Relaxed crystal structures

MoBe2 (Fd-3m), relaxed in r2SCAN:
{"group": "Fd-3m", "origin": 2, "cell": {"a": 6.289}, "sites": [["Mo", "8a", 0.125, 0.125, 0.125], ["Be", "16d", 0.5, 0.5, 0.5]]}

Ti3MoB6 (Amm2), relaxed in r2SCAN:
{"group": "Amm2", "cell": {"a": 3.047, "b": 3.196, "c": 18.91}, "sites": [["Ti", "2a", 0, 0, 0.4295], ["Ti", "2b", 0.5, 0, 0.5688], ["Ti", "2a", 0, 0, 0.7033], ["Mo", "2b", 0.5, 0, 0.295], ["B", "2a", 0, 0, 0.0223], ["B", "2b", 0.5, 0, 0.976], ["B", "2a", 0, 0, 0.1147], ["B", "2b", 0.5, 0, 0.8837], ["B", "2a", 0, 0, 0.8333], ["B", "2b", 0.5, 0, 0.1634]]}

Ti2MoB6 (R-3m), relaxed in r2SCAN:
{"group": "R-3m", "cell": {"a": 5.265, "c": 9.598}, "sites": [["Mo", "3a", 0, 0, 0], ["Ti", "6c", 0, 0, 0.3336], ["B", "18g", 0.3319, 0, 0.5]]}

TiMoB8 (Pmmm), relaxed in r2SCAN:
{"group": "Pmmm", "cell": {"a": 5.013, "b": 5.725, "c": 2.963}, "sites": [["Ti", "1a", 0, 0, 0], ["Mo", "1h", 0.5, 0.5, 0.5], ["B", "4y", 0.1899, 0.3404, 0], ["B", "4z", 0.312, 0.1548, 0.5]]}
